Relaxed surfaces of Ti4TaC4 (I4/m)

Miller indices refer to the conventional cell with roughly a = 6.9 Å, c = 4.3 Å. A slab's termination, or an adsorbate's site, needn't be the most stable one. Unless it was free, the lattice is the bulk crystal's, which may come from another functional.

A (310) slab (20 C, 5 Ta and 20 Ti atoms), relaxed in r2SCAN:
45
Lattice="4.3048 0 0 2.1524 10.9357 0 0 0 23.8901" pbc="T T F"
C 4.305 0.071 7.444
C 4.305 4.312 7.508
C 2.152 6.567 7.536
Ti 2.152 4.535 7.642
Ti 2.152 8.71 7.608
C 4.305 8.75 7.573
Ta 4.305 2.181 7.695
Ti 4.305 6.608 7.712
Ti 4.305 10.793 7.684
C 4.305 2.181 9.731
Ti 4.305 4.364 9.687
C 4.305 10.919 9.75
Ti 4.305 0.079 9.756
C 2.152 4.389 9.757
Ti 2.152 6.463 9.815
C 4.305 6.57 9.762
Ta 4.305 8.738 9.788
Ti 2.152 2.222 9.878
Ti 4.305 10.903 11.833
C 4.305 0.01 11.934
C 2.152 2.198 11.937
Ta 2.152 4.374 11.945
Ti 4.305 6.678 11.923
Ti 4.305 2.071 11.968
C 2.152 6.551 11.953
C 4.305 8.739 11.956
Ti 2.152 8.781 12.057
Ti 2.152 6.526 14.013
Ta 4.305 0.01 14.102
C 4.305 2.179 14.128
Ti 2.152 2.286 14.075
C 2.152 4.36 14.134
Ti 4.305 8.67 14.134
C 2.152 8.766 14.141
Ti 4.305 4.384 14.203
C 4.305 6.567 14.159
Ti 4.305 2.141 16.178
Ti 2.152 4.214 16.248
Ta 4.305 6.568 16.195
Ti 2.152 8.891 16.206
Ti 2.152 0.039 16.282
C 2.152 10.934 16.317
C 2.152 2.182 16.354
C 4.305 4.436 16.382
C 4.305 8.677 16.446
